Relaxed structures: Co2AgS4

In Co2AgS4, every Co atom was replaced by Fe, Ni or Zn. Each began in the structure of Co2AgS4, and the atoms and the lattice relaxed within its symmetry.

Co2AgS4 (Fd-3m), relaxed in PBEsol (VASP):
{"group": "Fd-3m", "origin": 2, "cell": {"a": 9.59}, "sites": [["Ag", "8a", 0.125, 0.125, 0.125], ["Co", "16d", 0, 0, 0.5], ["S", "32e", 0.0189, 0.0189, 0.7311]]}

Fe2AgS4 (Fd-3m), spin-polarized, not the ground state, relaxed in PBEsol (VASP):
{"group": "Fd-3m", "origin": 2, "cell": {"a": 9.655}, "sites": [["Ag", "8a", 0.125, 0.125, 0.125], ["Fe", "16d", 0, 0, 0.5], ["S", "32e", 0.0176, 0.0176, 0.7324]]}

Ni2AgS4 (Fd-3m), relaxed in PBEsol (VASP):
{"group": "Fd-3m", "origin": 2, "cell": {"a": 9.716}, "sites": [["Ag", "8a", 0.125, 0.125, 0.125], ["Ni", "16d", 0, 0, 0.5], ["S", "32e", 0.0178, 0.0178, 0.7322]]}

Zn2AgS4 (Fd-3m), relaxed in PBEsol (VASP):
{"group": "Fd-3m", "origin": 2, "cell": {"a": 10.155}, "sites": [["Ag", "8a", 0.125, 0.125, 0.125], ["S", "32e", 0.0103, 0.0103, 0.7397], ["Zn", "16d", 0, 0, 0.5]]}

Zn2AgS4 (Fd-3m), held on the lattice of Co2AgS4, relaxed in r2SCAN (VASP):
{"group": "Fd-3m", "origin": 2, "cell": {"a": 9.7}, "sites": [["Ag", "8a", 0.125, 0.125, 0.125], ["S", "32e", 0.0097, 0.0097, 0.7403], ["Zn", "16d", 0, 0, 0.5]]}

Zn2AgS4 (Fd-3m), held on the lattice of Co2AgS4, relaxed in PBEsol (VASP):
{"group": "Fd-3m", "origin": 2, "cell": {"a": 9.59}, "sites": [["Ag", "8a", 0.125, 0.125, 0.125], ["S", "32e", 0.0097, 0.0097, 0.7403], ["Zn", "16d", 0, 0, 0.5]]}
